Relaxed point defects in GeTeSe3Li4 (Pmn21)

Each is one defect in a periodic cell, named by the atoms that it adds and removes. Nearby atoms may have rearranged, and its site needn't be the most stable one. Unless it was free, the lattice is the bulk crystal's, which may come from another functional.

Se in place of one Li atom (Ge6Li23Se19Te6, charge -3), loosely relaxed in r2SCAN+rVV10:
54
Lattice="0 6.1994 -8.1428 -8.479 6.1994 0 8.479 6.1994 8.1428" pbc="T T T"
Li -2.038 7.826 -6.341
Te 0.053 6.079 -6.089
Li -6.014 10.781 -6.079
Li -2.404 10.761 -5.911
Se 2.179 8.801 -4.355
Se -6.298 9.074 -4.173
Ge -4.252 13.822 -4.103
Ge -4.296 7.759 -3.97
Se -2.264 9.039 -4.037
Se 3.468 11.105 -2.653
Li -6.289 10.869 -2.368
Li -2.244 4.643 -2.309
Li -2.387 10.812 -2.174
Li -6.883 7.747 -2.014
Se -0.182 12.064 -1.952
Li 1.803 13.682 -2.038
Se -0.012 5.993 -1.932
Li 1.775 8.023 -1.931
Li -1.82 7.775 -1.801
Te -4.331 12.713 -1.759
Li -1.829 13.963 -1.804
Te -4.33 6.446 -1.709
Te 4.321 12.967 -1.103
Se 2.01 3.306 -0.251
Se -1.955 3.376 -0.059
Se 6.363 9.596 -0.051
Se 1.853 15.683 -0.124
Ge -0.102 17.031 -0.063
Ge 0.085 4.622 0.032
Se -2.093 9.502 0.005
Ge -0.069 10.792 0.036
Se 1.851 9.47 0.101
Li -6.284 7.762 1.523
Se 4.245 6.527 1.691
Li 1.934 13.965 1.744
Li -1.915 7.7 1.78
Li -2.059 14.058 1.815
Li 2.007 7.761 1.888
Se -4.151 6.337 1.987
Se 4.205 12.733 2.118
Li -2.625 10.817 2.206
Li 2.403 10.755 2.249
Li 6.021 10.872 2.204
Te -0.083 12.17 2.214
Te 0.073 5.822 2.298
Li 2.725 5.018 3.063
Se -2.205 8.888 3.986
Se 6.487 9.208 3.983
Ge 4.389 7.657 4.132
Se 2.232 9.004 4.056
Li 5.898 4.527 5.788
Li 2.196 10.722 5.821
Se -0.111 12.02 6.014
Li 6.748 7.841 6.147

Se in place of one Li atom (Ge6Li23Se19Te6, charge +2, atomic moments summing to 0.6 μB), loosely relaxed in r2SCAN+rVV10:
54
Lattice="0 6.1994 -8.1428 -8.479 6.1994 0 8.479 6.1994 8.1428" pbc="T T T"
Li -1.936 7.793 -6.339
Li -5.933 10.813 -5.91
Li -2.505 10.806 -5.924
Te 0.04 5.92 -5.834
Se 2.106 8.843 -4.235
Ge -4.219 7.788 -4.06
Se -6.233 9.042 -4.148
Se -2.203 9.048 -4.115
Ge -4.221 13.918 -4.032
Se 1.962 11.352 -3.144
Li -2.32 4.632 -2.278
Li -2.374 10.723 -2.274
Li -6.237 10.821 -2.35
Se -0.025 5.875 -2.014
Li -6.7 7.764 -1.962
Li -1.74 7.758 -1.881
Se -0.014 12.103 -1.859
Te 3.982 12.456 -1.877
Li -1.863 14.117 -1.891
Te -4.242 6.507 -1.826
Li 1.699 7.781 -1.783
Te -4.232 12.685 -1.786
Li 1.613 14.172 -1.839
Se 1.975 3.352 -0.136
Se -2.063 3.353 -0.038
Ge -0.04 4.6 -0.014
Se -1.943 9.539 -0.037
Se 2.129 9.554 -0.013
Se 6.501 9.575 0.007
Se 2.057 15.81 -0.026
Ge 0.03 17.041 0.084
Ge 0.108 10.68 0.193
Li -6.451 7.651 1.46
Li -2.004 7.809 1.797
Li 1.97 7.798 1.788
Li -1.961 13.97 1.803
Li 2.017 13.993 1.765
Li 2.492 4.578 2.067
Se -4.225 6.518 2.068
Se 4.221 6.506 2.079
Se 4.285 12.729 2.054
Te -0.017 5.933 2.175
Li 2.578 10.842 2.24
Li -2.485 10.855 2.176
Li 5.984 10.829 2.268
Te 0.038 12.115 2.295
Se -2.307 9.099 4.023
Se 2.199 9.053 4.043
Ge 4.193 7.793 4.065
Se 6.227 8.974 4.099
Li -2.213 10.795 5.897
Li 2.282 10.857 5.857
Se -0.023 12.088 6.186
Li 7.086 7.966 6.292

Se in place of one Li atom (Ge6Li23Se19Te6, charge -2, atomic moments summing to 0.6 μB), loosely relaxed in r2SCAN+rVV10:
54
Lattice="0 6.1994 -8.1428 -8.479 6.1994 0 8.479 6.1994 8.1428" pbc="T T T"
Li -2.013 7.81 -6.356
Te 0.051 6.033 -6.061
Li -5.999 10.764 -6.087
Li -2.414 10.757 -5.911
Se 2.184 8.791 -4.286
Se -6.31 9.042 -4.206
Ge -4.295 7.728 -4.056
Se -2.26 9.01 -4.071
Ge -4.232 13.835 -4.093
Se 3.421 11.016 -2.705
Li -6.323 10.825 -2.4
Li -2.243 4.671 -2.251
Li -2.377 10.773 -2.205
Li -6.823 7.727 -2.005
Li 1.702 13.738 -2.035
Se -0.024 5.976 -1.937
Li 1.752 7.939 -1.894
Se -0.197 12.059 -1.942
Te -4.32 6.443 -1.785
Li -1.83 7.779 -1.796
Te -4.342 12.629 -1.802
Li -1.864 13.931 -1.757
Te 4.355 13.09 -1.402
Se 2.022 3.308 -0.235
Se -1.94 3.358 -0.055
Se 1.839 15.658 -0.134
Ge -0.1 17.02 -0.059
Ge 0.091 4.612 0.028
Se -2.119 9.522 0.025
Se 6.348 9.611 -0.039
Ge -0.082 10.78 0.034
Se 1.831 9.453 0.09
Li -6.311 7.769 1.553
Li 1.921 13.951 1.732
Li -1.915 7.7 1.775
Li -1.957 14.073 1.81
Li 1.957 7.776 1.893
Se -4.161 6.355 2.009
Se 4.297 6.615 2.017
Se 4.213 12.722 1.99
Li 2.436 10.796 2.171
Li 6.006 10.901 2.183
Te -0.06 12.134 2.238
Te 0.069 5.822 2.308
Li -2.581 10.793 2.291
Li 2.661 4.988 3.081
Se -2.169 8.855 4.019
Se 2.232 9.087 4.044
Se 6.419 9.217 4.011
Ge 4.359 7.899 4.148
Li 5.884 4.505 5.776
Li 2.194 10.768 5.86
Se -0.089 12.007 6.021
Li 6.909 7.865 6.188

Se in place of one Ge atom (Ge5Li24Se19Te6, charge +2), relaxed in r2SCAN+rVV10:
54
Lattice="0 6.1994 -8.1428 -8.479 6.1994 0 8.479 6.1994 8.1428" pbc="T T T"
Li -1.967 7.684 -6.306
Li -6.003 10.727 -6.027
Te -0.015 5.811 -5.941
Li -2.593 10.767 -5.892
Se -2.188 8.986 -4.114
Se 2.13 8.975 -4.143
Se -6.243 9.068 -4.077
Ge -4.313 13.95 -4.076
Ge -4.243 7.785 -4.009
Se -0.006 12.04 -3.119
Li 2.281 10.84 -2.479
Li -2.285 10.851 -2.477
Li -2.197 4.649 -2.175
Li -6.258 10.835 -2.196
Li 1.681 13.949 -2.148
Li -1.689 13.97 -2.144
Li -6.773 7.739 -1.871
Li -1.761 7.832 -1.855
Li 1.806 7.821 -1.843
Te -4.221 12.701 -1.822
Te 4.208 12.689 -1.819
Te -4.21 6.546 -1.746
Se 0.019 6.034 -1.434
Se -1.993 9.723 -0.092
Se 2.003 9.719 -0.072
Se -2.011 15.611 -0.127
Se 1.926 15.559 -0.114
Ge -0.026 16.9 -0.02
Se -2.019 3.289 0.062
Se 2.07 3.284 0.055
Se 0.005 11.011 0.066
Ge 0.026 4.389 0.254
Li -2.174 7.843 1.718
Li -6.534 7.659 1.801
Li 2.129 7.914 1.803
Li -1.893 14.007 1.838
Li 1.94 13.968 1.864
Se -4.269 6.45 2.068
Se 4.274 6.601 2.07
Se 4.234 12.749 2.095
Li 5.954 10.777 2.165
Li -2.609 10.894 2.229
Li 2.612 4.634 2.256
Li 2.619 10.891 2.255
Te 0.005 6.181 2.428
Te -0.002 11.955 2.49
Se -2.367 9.097 3.928
Se 2.357 9.16 3.997
Ge 4.321 7.834 4.131
Se 6.348 9.064 4.075
Li 6.167 4.589 5.853
Li 2.333 10.8 5.943
Se -0.002 12.035 6.122
Li 6.757 7.719 6.306

Se in place of one Ge atom (Ge5Li24Se19Te6, charge +1, atomic moments summing to 0.6 μB), loosely relaxed in r2SCAN+rVV10:
54
Lattice="0 6.1994 -8.1428 -8.479 6.1994 0 8.479 6.1994 8.1428" pbc="T T T"
Li -1.962 7.751 -6.345
Li -5.977 10.765 -5.995
Te 0.002 5.866 -5.922
Li -2.523 10.811 -5.915
Se -6.242 9.048 -4.097
Se -2.218 9.015 -4.124
Se 2.174 9.012 -4.142
Ge -4.282 13.977 -4.06
Ge -4.239 7.772 -4.026
Se -0.011 12.032 -2.688
Li -2.297 10.837 -2.404
Li 2.271 10.826 -2.405
Li -2.223 4.619 -2.24
Li -6.22 10.823 -2.249
Li 1.67 13.941 -2.054
Li -1.678 13.958 -2.051
Li -1.723 7.793 -1.9
Li 1.743 7.791 -1.896
Se 0.015 5.929 -1.823
Te -4.207 6.521 -1.775
Li -6.748 7.773 -1.842
Te -4.236 12.723 -1.81
Te 4.221 12.685 -1.824
Se -2.035 9.624 -0.074
Se 2.014 9.615 -0.063
Se 1.952 15.62 -0.082
Se -2.005 15.667 -0.095
Se -1.988 3.348 0.01
Se 2.048 3.36 0.01
Se -0.01 10.929 0.031
Ge -0.011 16.946 0.011
Ge 0.024 4.576 0.144
Li 1.961 1.542 1.772
Li -2.041 7.8 1.796
Li 2 7.843 1.845
Li -1.931 13.985 1.811
Li 1.948 13.959 1.84
Se -4.246 6.493 2.074
Se 4.239 6.581 2.064
Se 4.244 12.729 2.081
Li 2.538 4.647 2.24
Li 5.976 10.793 2.179
Li -2.6 10.866 2.223
Li 2.582 10.86 2.235
Te 0.001 5.999 2.392
Te -0.011 11.999 2.474
Se 6.312 9.039 4.047
Se -2.316 9.096 3.971
Se 2.316 9.132 4.016
Ge 4.285 7.812 4.117
Li 6.195 4.605 5.861
Li 2.31 10.806 5.93
Se 0.007 12.06 6.147
Li 6.753 7.755 6.312

Te in place of one Li atom (Ge6Li23Se18Te7, charge +1), loosely relaxed in r2SCAN+rVV10:
54
Lattice="0 6.1994 -8.1428 -8.479 6.1994 0 8.479 6.1994 8.1428" pbc="T T T"
Li -1.849 7.833 -6.215
Li -5.895 10.745 -6.126
Te 0.135 5.976 -5.977
Li -2.25 10.811 -5.772
Se 2.197 8.761 -4.313
Se -6.25 9.027 -4.255
Ge -4.205 13.776 -4.06
Ge -4.238 7.793 -4.002
Se -2.212 9.027 -3.958
Te 3.053 10.79 -2.579
Li -6.397 10.793 -2.478
Li 5.951 10.759 -2.183
Li -2.386 4.608 -2.143
Se -0.145 5.862 -2.053
Li -6.882 7.73 -2.059
Li -2.481 10.762 -2.147
Se -0.362 12.225 -2.102
Li 1.474 13.973 -2.105
Li 1.558 7.719 -2.005
Te -4.384 6.465 -1.796
Te -4.457 12.606 -1.786
Li -1.859 7.738 -1.742
Li -2.04 13.992 -1.603
Te 4.24 13.204 -1.352
Se 2.042 9.778 -0.425
Se 2.006 3.33 -0.234
Se 1.83 15.694 -0.216
Ge -0.108 11.015 -0.135
Ge 0.034 4.647 -0.01
Ge -0.127 17.017 -0.003
Se -1.977 3.388 0.086
Se -1.958 9.542 0.063
Se 6.288 9.623 0.127
Li -6.247 7.602 1.374
Li 2.14 13.984 1.639
Li 2.423 7.588 1.74
Li -1.852 7.753 1.878
Li -1.883 13.983 1.925
Se -4.051 6.358 2.049
Li 2.519 4.446 2.069
Li 2.682 10.89 2.09
Se 4.403 12.709 2.134
Te 0.228 6.006 2.155
Te 0.174 12.126 2.164
Li -2.184 10.692 2.417
Li 6.141 10.877 2.404
Se 4.421 6.214 2.606
Se 2.339 9.071 3.841
Se -2.213 8.868 4.174
Se 6.386 9.051 4.17
Ge 4.341 7.889 4.314
Li 2.102 10.812 5.734
Se -0.192 12 6.063
Li 6.895 7.84 6.438

Te in place of one Li atom (Ge6Li23Se18Te7, charge +3), loosely relaxed in r2SCAN+rVV10:
54
Lattice="0 6.1994 -8.1428 -8.479 6.1994 0 8.479 6.1994 8.1428" pbc="T T T"
Li -2.01 7.788 -6.375
Li -2.62 10.802 -6.006
Li -6.027 10.764 -5.88
Te -0.071 5.869 -5.811
Se -2.245 9.079 -4.179
Se -6.25 9.049 -4.057
Ge -4.383 13.846 -4.143
Ge -4.23 7.8 -4.032
Se 2.182 9.179 -3.788
Li -2.186 10.799 -2.373
Li -2.298 4.572 -2.342
Li -6.311 10.803 -2.26
Se 0.069 12.064 -2.143
Se -0.052 5.822 -2.042
Li -1.727 7.762 -2.005
Li -1.643 13.932 -1.965
Te -4.156 6.482 -1.816
Li -6.524 7.879 -1.821
Te 3.897 9.861 -1.802
Te -4.278 12.671 -1.838
Te 4.368 12.716 -1.759
Li 1.707 13.928 -1.817
Li 1.491 7.704 -1.627
Se -1.887 9.546 -0.155
Se -2.077 3.331 -0.088
Ge -0.044 11 -0.087
Se -1.965 15.773 -0.141
Se 1.987 3.453 0.043
Ge -0.091 4.624 0.018
Se 1.984 15.697 0.015
Se 2.069 9.645 0.097
Ge 0.073 17.076 0.063
Li -6.685 7.546 1.292
Li -2.081 7.781 1.63
Li -2.032 13.96 1.706
Li 1.913 7.715 1.9
Li 1.942 13.993 1.887
Se 4.162 6.462 2.019
Se -4.396 6.564 1.956
Li -2.557 10.799 2.037
Se 4.205 12.728 2.086
Te -0.14 5.967 2.219
Li 5.904 10.82 2.229
Te -0.041 12.111 2.213
Li 2.343 4.662 2.302
Li 2.51 10.925 2.478
Ge 4.222 7.748 3.993
Se 6.246 8.941 3.994
Se -2.467 9.097 4.007
Se 2.22 8.983 4.099
Li -1.79 11.008 5.593
Li 2.42 10.762 5.957
Li 7.072 7.893 6.249
Se 0.243 12.186 6.226

Te in place of one Li atom (Ge6Li23Se18Te7, charge -1), loosely relaxed in r2SCAN+rVV10:
54
Lattice="0 6.1994 -8.1428 -8.479 6.1994 0 8.479 6.1994 8.1428" pbc="T T T"
Li -1.991 7.816 -6.351
Li -5.982 10.872 -6.012
Te -0.007 5.931 -5.948
Li -2.663 10.885 -5.86
Se -6.239 9.078 -4.207
Ge -4.237 7.796 -4.058
Se -2.227 9.038 -4.122
Se 2.076 8.852 -3.972
Ge -4.33 13.905 -4.04
Li 2.279 10.735 -2.379
Li -2.161 10.773 -2.253
Li -2.349 4.697 -2.158
Li -6.36 10.717 -2.223
Li -6.855 7.693 -2.141
Se -0.071 5.866 -1.888
Li -1.721 7.786 -1.883
Se 0.07 12.076 -1.939
Te -4.268 12.485 -1.886
Te 4.273 12.62 -1.86
Li -1.806 13.9 -1.878
Li 1.785 13.949 -1.885
Te -4.324 6.563 -1.804
Li 1.784 7.66 -1.739
Se 1.525 3.04 -0.13
Se -1.839 9.515 -0.05
Se 2.031 15.76 -0.084
Se -2.301 3.398 0.023
Se 2.166 9.516 -0.013
Se -1.937 15.71 -0.002
Ge 0.02 17.028 -0.014
Ge 0.149 10.761 0.052
Ge -0.263 4.618 0.15
Te 3.276 4.862 1.113
Li 2.049 7.521 1.743
Li 2.049 13.942 1.726
Li -2.067 7.784 1.789
Li 1.95 1.674 1.915
Se -4.333 6.568 1.969
Se 4.726 6.983 1.994
Li -1.429 14.211 1.986
Se 4.279 12.686 2.086
Li 2.599 10.739 2.214
Li -2.588 10.779 2.153
Li 6.015 10.818 2.234
Te 0.145 12.021 2.296
Te -0.197 5.905 2.359
Se -2.309 9.026 4.029
Se 2.291 8.993 4.028
Ge 4.381 7.879 4.159
Se 6.371 9.192 4.198
Li 2.26 10.793 5.816
Li -2.279 10.724 5.854
Se -0.054 12.022 6.067
Li 6.744 7.797 6.407

Te in place of one Li atom (Ge6Li23Se18Te7, charge -3), loosely relaxed in r2SCAN+rVV10:
54
Lattice="0 6.1994 -8.1428 -8.479 6.1994 0 8.479 6.1994 8.1428" pbc="T T T"
Li -2.045 7.862 -6.402
Te -0.007 6.053 -6.068
Li -6.049 10.828 -6.073
Li -2.563 10.856 -5.998
Se -6.264 9.098 -4.217
Ge -4.264 7.693 -4.079
Se -2.238 9.064 -4.141
Ge -4.212 13.616 -3.983
Se 2.13 8.641 -3.903
Li 2.439 10.834 -2.406
Li -6.258 10.775 -2.297
Li -2.255 10.791 -2.287
Li -2.352 4.702 -2.235
Li -6.891 7.748 -2.118
Se -0.033 5.935 -2.026
Se 0.048 12.04 -2.025
Li 1.812 13.953 -1.987
Li -1.776 7.804 -1.908
Li -1.735 13.89 -1.807
Te -4.319 6.58 -1.614
Li 1.784 7.651 -1.591
Te -4.21 12.567 -1.519
Te 4.288 12.77 -1.468
Se 1.757 3.194 -0.267
Se -2.1 3.401 -0.069
Se 6.453 9.541 -0.056
Se -1.976 9.561 -0.062
Se 1.895 15.714 -0.112
Ge -0.067 17.054 -0.084
Ge -0.063 4.636 -0.005
Se 2.03 9.551 0.008
Ge 0.034 10.807 0.013
Se 4.395 6.879 1.608
Li -2.174 7.769 1.69
Li 2.08 1.819 1.779
Se -4.334 6.462 1.843
Se 4.232 12.745 1.808
Li 1.983 13.992 1.753
Li 1.99 7.763 1.912
Li -1.793 14.146 1.913
Te -0.176 6.048 2.11
Li -2.627 10.722 2.234
Li 2.554 10.828 2.193
Li 5.985 10.877 2.179
Te 0.005 12.115 2.23
Te 3.27 4.691 2.954
Se 2.291 9.123 4.048
Ge 4.364 7.749 4.1
Se -2.184 8.776 4.073
Se 6.397 9.218 4.08
Li 5.989 4.532 5.766
Li 2.305 10.825 5.881
Se -0.098 12.007 5.979
Li 6.738 7.841 6.261

Te in place of one Li atom (Ge6Li23Se18Te7, charge +2, atomic moments summing to 0.6 μB), loosely relaxed in r2SCAN+rVV10:
54
Lattice="0 6.1994 -8.1428 -8.479 6.1994 0 8.479 6.1994 8.1428" pbc="T T T"
Li -1.797 7.812 -6.215
Li -5.805 10.734 -6.131
Te 0.203 5.921 -5.941
Li -2.278 10.803 -5.757
Se 2.179 8.774 -4.315
Se -6.211 9.037 -4.281
Ge -4.218 7.79 -4.009
Se -2.183 9.003 -3.969
Ge -4.19 13.797 -4.03
Te 2.842 10.957 -2.737
Li -6.393 10.795 -2.49
Li -2.512 10.715 -2.174
Li 6.013 10.802 -2.154
Li -2.41 4.609 -2.137
Se -0.161 5.847 -2.065
Li -6.867 7.737 -2.109
Se -0.335 12.165 -2.142
Li 1.371 14.063 -2.135
Li 1.54 7.704 -1.972
Te -4.387 6.467 -1.804
Te -4.442 12.613 -1.752
Li -1.859 7.725 -1.738
Li -1.998 13.999 -1.621
Te 4.205 13.139 -1.332
Se 2.058 9.782 -0.456
Se 1.947 3.308 -0.267
Se 1.888 15.689 -0.227
Ge -0.077 10.972 -0.147
Ge -0.015 4.628 -0.034
Ge -0.063 17.005 0.008
Se -2.022 3.382 0.101
Se -1.946 9.552 0.061
Se 6.347 9.618 0.134
Li -6.232 7.558 1.286
Li 2.155 13.984 1.641
Li 2.404 7.537 1.81
Li -1.835 7.784 1.901
Li -1.862 14.001 1.947
Li 2.452 4.393 1.982
Te 0.198 5.98 2.138
Se -4.038 6.42 2.075
Li 2.706 10.898 2.072
Te 0.176 12.134 2.126
Se 4.424 12.717 2.132
Li -2.177 10.711 2.404
Li 6.154 10.885 2.41
Se 4.318 6.086 2.826
Se 2.329 9.094 3.852
Se -2.246 8.944 4.208
Se 6.372 9.037 4.184
Ge 4.321 7.936 4.371
Li 2.126 10.842 5.733
Se -0.177 12.013 6.091
Li 6.932 7.872 6.462

Te in place of one Ge atom (Ge5Li24Se18Te7, charge +2), loosely relaxed in r2SCAN+rVV10:
54
Lattice="0 6.1994 -8.1428 -8.479 6.1994 0 8.479 6.1994 8.1428" pbc="T T T"
Li -1.975 7.681 -6.324
Te -0.013 5.817 -5.951
Li -5.993 10.734 -6.047
Li -2.583 10.758 -5.882
Se 2.142 8.974 -4.161
Se -2.167 8.961 -4.115
Se -6.213 9.105 -4.075
Ge -4.304 13.943 -4.082
Ge -4.237 7.783 -4.015
Se -0.002 12.021 -3.092
Li -2.34 10.827 -2.497
Li 2.341 10.826 -2.506
Li -2.205 4.665 -2.16
Li -6.268 10.846 -2.185
Li 1.68 13.938 -2.149
Li -1.694 13.96 -2.137
Li -6.782 7.747 -1.893
Li 1.81 7.821 -1.858
Te -4.233 6.542 -1.758
Li -1.788 7.823 -1.841
Te -4.223 12.701 -1.83
Te 4.21 12.701 -1.815
Se 0.012 6.046 -1.45
Se -2.098 9.71 -0.099
Se 2.117 9.696 -0.096
Se 1.913 15.539 -0.117
Se -2.005 15.589 -0.119
Se 2.045 3.281 0.042
Te 0.015 11.125 -0.005
Ge -0.03 16.89 -0.023
Se -2.02 3.296 0.063
Ge 0.016 4.417 0.257
Li -2.147 7.832 1.726
Li -6.524 7.657 1.782
Li 2.138 7.89 1.785
Li -1.881 14.025 1.891
Li 1.931 13.989 1.906
Se -4.254 6.448 2.062
Se 4.296 6.594 2.082
Se 4.219 12.752 2.085
Li 2.625 4.626 2.233
Li 5.944 10.785 2.153
Li -2.583 10.888 2.248
Li 2.613 10.88 2.262
Te 0.016 6.131 2.447
Te 0.007 11.993 2.622
Se -2.354 9.086 3.936
Se 2.329 9.138 3.987
Ge 4.31 7.838 4.135
Se 6.313 9.102 4.089
Li 6.156 4.581 5.865
Li 2.322 10.787 5.934
Se -0.015 12.032 6.125
Li 6.753 7.735 6.303

Te in place of one Ge atom (Ge5Li24Se18Te7, charge +1, atomic moments summing to 0.6 μB), loosely relaxed in r2SCAN+rVV10:
54
Lattice="0 6.1994 -8.1428 -8.479 6.1994 0 8.479 6.1994 8.1428" pbc="T T T"
Li -1.96 7.756 -6.368
Li -5.964 10.776 -6.003
Te 0.005 5.874 -5.92
Li -2.495 10.809 -5.923
Se 2.182 9.01 -4.165
Se -2.193 8.999 -4.132
Se -6.208 9.084 -4.095
Ge -4.277 13.968 -4.063
Ge -4.226 7.777 -4.035
Se -0.014 12.025 -2.594
Li -2.353 10.818 -2.43
Li 2.324 10.814 -2.443
Li -6.215 10.83 -2.255
Li -2.251 4.626 -2.24
Li 1.685 13.946 -2.035
Li -1.703 13.964 -2.022
Se 0.005 5.909 -1.926
Li -6.752 7.782 -1.869
Li -1.734 7.768 -1.9
Li 1.73 7.774 -1.925
Te -4.228 6.511 -1.789
Te -4.241 12.718 -1.811
Te 4.222 12.684 -1.818
Se -2.121 9.61 -0.076
Se 2.108 9.592 -0.084
Se -2.003 15.648 -0.069
Se 1.945 15.603 -0.068
Se -1.995 3.356 -0.009
Se 2.03 3.359 -0.024
Te -0.002 11.043 0.021
Ge -0.015 16.936 0.027
Ge 0.016 4.607 0.078
Li -6.511 7.746 1.745
Li -2.023 7.791 1.796
Li 2.013 7.822 1.823
Li -1.911 13.995 1.877
Li 1.93 13.974 1.895
Se -4.234 6.491 2.069
Se 4.262 6.571 2.074
Se 4.232 12.736 2.069
Li 2.53 4.642 2.201
Li 5.968 10.807 2.181
Te 0.012 5.983 2.279
Li -2.58 10.861 2.267
Li 2.581 10.855 2.267
Te -0.002 12.036 2.687
Se -2.3 9.076 3.989
Se 2.289 9.102 4.016
Ge 4.276 7.81 4.121
Se 6.279 9.072 4.062
Li 6.188 4.593 5.881
Li 2.299 10.79 5.929
Se -0.003 12.056 6.166
Li 6.747 7.769 6.306

Li in place of one Se atom (Ge6Li25Se17Te6, charge +1), loosely relaxed in r2SCAN+rVV10:
54
Lattice="0 6.1994 -8.1428 -8.479 6.1994 0 8.479 6.1994 8.1428" pbc="T T T"
Li -1.98 7.809 -6.306
Te -0.007 5.953 -5.854
Li -5.979 10.885 -5.93
Li -2.557 10.874 -5.885
Se -6.159 9.134 -4.065
Se -2.206 9.095 -4.051
Ge -4.244 13.958 -4.063
Ge -4.225 7.757 -4.033
Se 2.236 9.103 -4.034
Li -0.016 10.567 -3.387
Li -2.294 4.611 -2.226
Li -6.359 10.889 -2.246
Li -3.391 10.1 -2.003
Li 3.36 10.16 -1.954
Se -0.045 5.893 -1.879
Te -4.232 6.522 -1.777
Li -6.72 7.848 -1.829
Te -4.238 12.684 -1.819
Te 4.262 12.71 -1.801
Li -1.871 14.083 -1.822
Li 1.913 14.078 -1.815
Li -1.718 7.768 -1.747
Li 1.698 7.752 -1.746
Ge 0.017 11.01 -0.522
Se -1.96 9.573 -0.057
Se 6.45 9.675 -0.058
Se -2.017 3.377 0.04
Se 2.02 3.414 0.025
Se 1.956 9.536 -0.029
Se 2.014 15.843 -0.025
Ge 0.007 17.11 0.034
Ge -0.016 4.628 0.135
Li 1.935 1.643 1.835
Li -1.973 7.89 1.773
Li 1.998 7.854 1.806
Li -1.983 14.079 1.783
Li 1.976 14.078 1.812
Te 0 12.258 1.882
Se -4.258 6.588 2.033
Se 4.254 6.567 2.074
Li -2.383 10.903 2.1
Li 2.368 10.864 2.139
Se 4.238 12.765 2.08
Li 5.953 10.862 2.25
Li 2.579 4.684 2.273
Te -0.007 5.988 2.362
Ge 4.241 7.809 4.099
Se -2.275 9.087 4.054
Se 2.214 9.066 4.066
Se 6.24 9.085 4.062
Li -2.122 10.944 5.806
Li 2.269 10.87 5.852
Se 0.043 12.177 6.154
Li 6.753 7.83 6.308

Li in place of one Se atom (Ge6Li25Se17Te6, charge +3), loosely relaxed in r2SCAN+rVV10:
54
Lattice="0 6.1994 -8.1428 -8.479 6.1994 0 8.479 6.1994 8.1428" pbc="T T T"
Li -2.191 7.767 -6.523
Li -2.565 10.85 -5.975
Te 0.014 6.177 -5.901
Li -6.002 10.919 -5.876
Li -0.039 9.149 -5.061
Ge -4.286 7.776 -4.053
Se -6.257 9.102 -4.105
Se 2.322 9.158 -4.091
Ge -4.226 13.933 -4.093
Se -2.365 9.207 -4.045
Li -6.414 10.962 -2.393
Li -2.331 4.675 -2.259
Li 3.325 10.291 -2.074
Se -0.07 5.967 -1.986
Li -3.636 10.073 -1.972
Li 1.66 7.798 -1.877
Li -6.743 7.914 -1.859
Li -1.698 7.852 -1.887
Te -4.213 6.654 -1.76
Te -4.292 12.743 -1.82
Li -1.97 14.2 -1.817
Li 2.051 14.217 -1.776
Se 2.095 3.517 -0.093
Se -1.965 3.417 -0.041
Ge 0.022 4.698 0.022
Se -2.01 9.549 0.047
Se 6.476 9.751 -0.023
Se 2.003 15.916 0.034
Ge 0.018 17.211 0.014
Se 1.995 9.517 0.061
Ge -0.007 10.508 0.552
Li -6.302 7.819 1.566
Li -2.03 14.139 1.765
Li 2.003 14.1 1.784
Li -1.934 7.751 1.896
Se -4.205 6.54 2.019
Li 1.962 7.764 1.981
Se 4.254 6.639 2.055
Se 4.187 12.726 2.085
Li 2.6 4.726 2.199
Li 2.577 10.838 2.348
Li -2.62 10.899 2.306
Li 6.031 10.933 2.28
Te -0.018 12.189 2.339
Te 0.014 5.857 2.366
Se 6.293 9.118 4.037
Ge 4.291 7.857 4.11
Se -2.261 9.077 4.061
Se 2.256 9.106 4.123
Li -2.09 10.968 5.808
Li 2.33 10.939 5.921
Se 0.079 12.209 6.107
Li 6.82 7.88 6.253
Te 4.329 6.559 6.353

Li in place of one Se atom (Ge6Li25Se17Te6, charge -1), relaxed in r2SCAN+rVV10:
54
Lattice="0 6.1994 -8.1428 -8.479 6.1994 0 8.479 6.1994 8.1428" pbc="T T T"
Li -1.995 7.858 -6.224
Te -0.015 5.97 -5.875
Li -5.962 10.872 -5.944
Li -2.528 10.864 -5.858
Se 2.171 9.16 -4.252
Se -6.239 9.125 -4.117
Ge -4.282 14.049 -4.06
Ge -4.246 7.814 -3.957
Se -2.259 9.133 -3.992
Li 2.15 11.281 -2.942
Li -2.417 4.513 -2.271
Li -6.228 10.888 -2.263
Li 1.471 7.844 -2.172
Se -0.02 12.112 -2.05
Se -0.112 5.839 -2.047
Li -6.882 7.794 -2.004
Li -2.249 10.865 -2.047
Li -1.659 14.024 -1.964
Te -4.361 6.472 -1.75
Li -1.861 7.722 -1.834
Li 1.769 13.917 -1.763
Te -4.387 13.012 -1.619
Te 4.056 12.319 -1.236
Li 4.008 9.629 -0.622
Se 1.907 3.302 -0.15
Ge 0.478 10.529 -0.158
Se -1.767 9.432 -0.064
Se -2.096 3.374 0.037
Ge -0.069 4.611 0.001
Se -1.92 15.629 0.04
Se 1.983 15.799 -0.012
Ge -0.021 17.063 0.056
Se 4.235 6.557 1.536
Li -6.49 7.797 1.718
Li -1.952 7.83 1.821
Li 1.999 13.993 1.792
Li 2.61 4.633 1.931
Li -2.411 10.861 1.939
Li -1.908 13.895 1.909
Se -4.237 6.553 2.039
Li 2.022 7.718 1.964
Te 0.121 12.056 2.047
Te 0.019 5.909 2.224
Se 4.277 12.731 2.156
Li 6 10.732 2.382
Li 2.493 11.065 2.805
Se -2.286 9.17 3.992
Ge 4.238 7.401 4.078
Se 6.264 8.885 4.148
Se 2.226 8.961 4.093
Li 6.16 4.651 5.874
Li 2.171 10.75 5.885
Se -0.116 12.089 6.168
Li 6.455 7.669 6.426
